Relaxed structures: P-3m1 SnS2(0001) on P-3m1 MgI2(0001)

9 cells of SnS2(0001) on 7 of MgI2(0001), with [2-1-10] along [5-4-10]; the film is strained by +0.0% and +0.0% in the plane and +0.4% along its normal. The learned potential PET-MAD placed the film on the substrate, for up to three pairs of terminations. DFT then relaxed up to 6 Å on each side of the interface, with the rest of the substrate held and the rest of the film rigid, and the same atoms of each slab alone.

The interface (42 I, 21 Mg, 72 S and 36 Sn atoms), relaxed in r2SCAN+rVV10:
171
Lattice="-2.0777 10.7959 0 -8.3107 -7.1972 0 0 0 56" pbc="T T F"
I -8.313 -2.403 7.346
I -4.158 -2.403 7.346
I -6.236 1.196 7.346
I -2.08 1.196 7.346
I -8.313 4.794 7.346
I -4.158 4.794 7.346
I -2.081 8.393 7.346
Mg -6.238 -3.604 9
Mg -8.316 -0.006 9
Mg -4.16 -0.006 9
Mg -0.005 -0.006 9
Mg -6.238 3.593 9
Mg -2.083 3.593 9
Mg -4.16 7.192 9
I -8.316 -4.802 10.661
I -6.238 -1.204 10.661
I -2.083 -1.204 10.661
I -8.316 2.395 10.661
I -4.16 2.395 10.661
I -6.238 5.993 10.661
I -2.083 5.993 10.661
I -8.311 -2.399 14.181
I -4.155 -2.399 14.181
I -6.233 1.2 14.181
I -2.078 1.199 14.181
I -8.311 4.798 14.181
I -4.155 4.798 14.181
I -2.078 8.397 14.181
Mg -6.233 -3.599 15.847
Mg -8.311 0 15.847
Mg -4.155 0 15.847
Mg 0 0 15.847
Mg -6.233 3.599 15.847
Mg -2.078 3.599 15.847
Mg -4.155 7.197 15.847
I -8.311 -4.798 17.512
I -6.233 -1.199 17.512
I -2.078 -1.2 17.512
I -8.311 2.399 17.512
I -4.155 2.399 17.512
I -6.233 5.998 17.512
I -2.078 5.998 17.512
I -8.319 -2.41 21.025
I -4.155 -2.403 21.017
I -6.237 1.198 21.025
I -2.078 1.203 21.025
I -8.312 4.79 21.025
I -4.147 4.789 21.025
I -2.075 8.393 21.026
Mg -6.235 -3.608 22.679
Mg -8.316 -0.005 22.691
Mg -4.16 0.001 22.679
Mg -10.386 3.597 22.691
Mg -6.232 3.59 22.69
Mg -2.078 3.593 22.704
Mg -4.15 7.193 22.678
I -6.247 -1.219 24.337
I -2.086 -1.186 24.337
I -6.213 5.99 24.336
I -8.307 -4.815 24.369
I -8.31 2.393 24.373
I -4.168 2.398 24.369
I -2.071 6 24.369
S -8.292 -3.218 27.924
S -8.991 0.365 27.916
S -2.754 1.548 27.924
S -6.231 2.765 27.916
S -9.692 3.959 27.916
S -3.476 5.163 27.923
S -5.511 -0.833 27.956
S -6.933 6.377 27.956
S -4.157 8.74 27.956
Sn -6.227 -2.829 29.422
Sn -3.449 -0.435 29.421
Sn -6.916 0.766 29.39
Sn -0.684 1.967 29.376
Sn -4.148 3.161 29.375
Sn -7.615 4.363 29.39
Sn -1.38 5.563 29.375
Sn -4.846 6.757 29.421
Sn -2.069 9.157 29.388
S -8.303 2.364 30.85
S -2.071 3.564 30.84
S -6.931 -4.841 30.859
S -4.146 -2.432 30.887
S -7.619 -1.227 30.858
S -1.365 -0.031 30.859
S -4.842 1.18 30.858
S -5.537 4.752 30.86
S -2.75 7.155 30.857
S -8.305 -3.236 33.88
S -5.535 -0.836 33.88
S -8.997 0.363 33.88
S -2.764 1.563 33.88
S -6.227 2.762 33.88
S -9.69 3.962 33.88
S -3.457 5.161 33.88
S -6.92 6.361 33.88
S -4.149 8.76 33.88
Sn -6.228 -2.837 35.344
Sn -3.458 -0.438 35.344
Sn -6.92 0.762 35.344
Sn -0.687 1.961 35.344
Sn -4.15 3.161 35.344
Sn -7.613 4.36 35.344
Sn -1.38 5.56 35.344
Sn -4.843 6.759 35.344
Sn -2.072 9.159 35.344
S -6.921 -4.837 36.808
S -4.151 -2.438 36.808
S -7.614 -1.238 36.808
S -1.381 -0.039 36.808
S -4.843 1.161 36.808
S -8.306 2.36 36.808
S -2.073 3.56 36.808
S -5.536 4.759 36.808
S -2.766 7.159 36.808
S -8.305 -3.236 39.832
S -5.535 -0.836 39.832
S -8.997 0.363 39.832
S -2.764 1.563 39.832
S -6.227 2.762 39.832
S -9.69 3.962 39.832
S -3.457 5.161 39.832
S -6.92 6.361 39.832
S -4.149 8.76 39.832
Sn -6.228 -2.837 41.297
Sn -3.458 -0.438 41.297
Sn -6.92 0.762 41.297
Sn -0.687 1.961 41.297
Sn -4.15 3.161 41.297
Sn -7.613 4.36 41.297
Sn -1.38 5.56 41.297
Sn -4.843 6.759 41.297
Sn -2.072 9.159 41.297
S -6.921 -4.837 42.761
S -4.151 -2.438 42.761
S -7.614 -1.238 42.761
S -1.381 -0.039 42.761
S -4.843 1.161 42.761
S -8.306 2.36 42.761
S -2.073 3.56 42.761
S -5.536 4.759 42.761
S -2.766 7.159 42.761
S -8.306 -3.235 45.768
S -5.535 -0.836 45.768
S -8.998 0.364 45.768
S -2.765 1.563 45.768
S -6.228 2.763 45.768
S -9.691 3.962 45.768
S -3.458 5.162 45.768
S -6.921 6.361 45.768
S -4.15 8.76 45.768
Sn -6.226 -2.835 47.231
Sn -3.456 -0.436 47.231
Sn -6.919 0.763 47.231
Sn -0.686 1.963 47.231
Sn -4.148 3.162 47.231
Sn -7.611 4.362 47.231
Sn -1.378 5.561 47.231
Sn -4.841 6.761 47.231
Sn -2.071 9.16 47.231
S -6.919 -4.836 48.695
S -4.149 -2.437 48.695
S -7.612 -1.237 48.695
S -1.379 -0.038 48.695
S -4.841 1.162 48.695
S -8.304 2.361 48.695
S -2.071 3.561 48.695
S -5.534 4.761 48.695
S -2.764 7.16 48.695

The strained slab of P-3m1 SnS2(0001) alone (72 S and 36 Sn atoms), relaxed in r2SCAN+rVV10:
108
Lattice="-2.0777 10.7959 0 -8.3107 -7.1972 0 0 0 34.56" pbc="T T F"
S -8.304 -3.235 6.909
S -5.533 -0.836 6.909
S -8.995 0.363 6.909
S -2.762 1.563 6.909
S -6.225 2.763 6.911
S -9.688 3.963 6.908
S -3.456 5.161 6.908
S -6.918 6.361 6.908
S -4.147 8.76 6.909
Sn -6.225 -2.833 8.372
Sn -3.454 -0.436 8.372
Sn -6.917 0.765 8.372
Sn -0.683 1.964 8.373
Sn -4.147 3.163 8.373
Sn -7.609 4.363 8.373
Sn -1.376 5.563 8.373
Sn -4.839 6.762 8.373
Sn -2.069 9.161 8.373
S -6.919 -4.833 9.837
S -4.149 -2.436 9.836
S -7.611 -1.234 9.836
S -1.378 -0.036 9.836
S -4.84 1.161 9.838
S -8.303 2.363 9.837
S -2.071 3.562 9.836
S -5.533 4.761 9.836
S -2.764 7.16 9.835
S -8.305 -3.241 12.837
S -5.534 -0.842 12.837
S -8.997 0.358 12.837
S -2.764 1.558 12.837
S -6.227 2.757 12.837
S -9.69 3.957 12.837
S -3.457 5.156 12.837
S -6.92 6.356 12.837
S -4.149 8.755 12.837
Sn -6.228 -2.842 14.302
Sn -3.458 -0.443 14.302
Sn -6.92 0.757 14.302
Sn -0.687 1.956 14.302
Sn -4.15 3.156 14.302
Sn -7.613 4.355 14.302
Sn -1.38 5.555 14.302
Sn -4.843 6.754 14.302
Sn -2.072 9.153 14.302
S -6.921 -4.842 15.765
S -4.151 -2.443 15.765
S -7.614 -1.243 15.765
S -1.381 -0.044 15.765
S -4.843 1.156 15.765
S -8.306 2.355 15.765
S -2.073 3.555 15.765
S -5.536 4.754 15.765
S -2.766 7.153 15.765
S -8.305 -3.241 18.79
S -5.534 -0.842 18.79
S -8.997 0.358 18.79
S -2.764 1.558 18.79
S -6.227 2.757 18.79
S -9.69 3.957 18.79
S -3.457 5.156 18.79
S -6.92 6.356 18.79
S -4.149 8.755 18.79
Sn -6.228 -2.842 20.254
Sn -3.458 -0.443 20.254
Sn -6.92 0.757 20.254
Sn -0.687 1.956 20.254
Sn -4.15 3.156 20.254
Sn -7.613 4.355 20.254
Sn -1.38 5.555 20.254
Sn -4.843 6.754 20.254
Sn -2.072 9.153 20.254
S -6.921 -4.842 21.718
S -4.151 -2.443 21.718
S -7.614 -1.243 21.718
S -1.381 -0.044 21.718
S -4.843 1.156 21.718
S -8.306 2.355 21.718
S -2.073 3.555 21.718
S -5.536 4.754 21.718
S -2.766 7.153 21.718
S -8.306 -3.24 24.725
S -5.535 -0.841 24.725
S -8.998 0.358 24.725
S -2.765 1.558 24.725
S -6.228 2.758 24.725
S -9.691 3.957 24.725
S -3.458 5.157 24.725
S -6.921 6.356 24.725
S -4.15 8.755 24.725
Sn -6.226 -2.84 26.188
Sn -3.456 -0.441 26.188
Sn -6.919 0.758 26.188
Sn -0.686 1.958 26.188
Sn -4.148 3.157 26.188
Sn -7.611 4.357 26.188
Sn -1.378 5.556 26.188
Sn -4.841 6.756 26.188
Sn -2.071 9.155 26.188
S -6.919 -4.841 27.652
S -4.149 -2.442 27.652
S -7.612 -1.242 27.652
S -1.379 -0.043 27.652
S -4.841 1.157 27.652
S -8.304 2.356 27.652
S -2.071 3.556 27.652
S -5.534 4.755 27.652
S -2.764 7.154 27.652
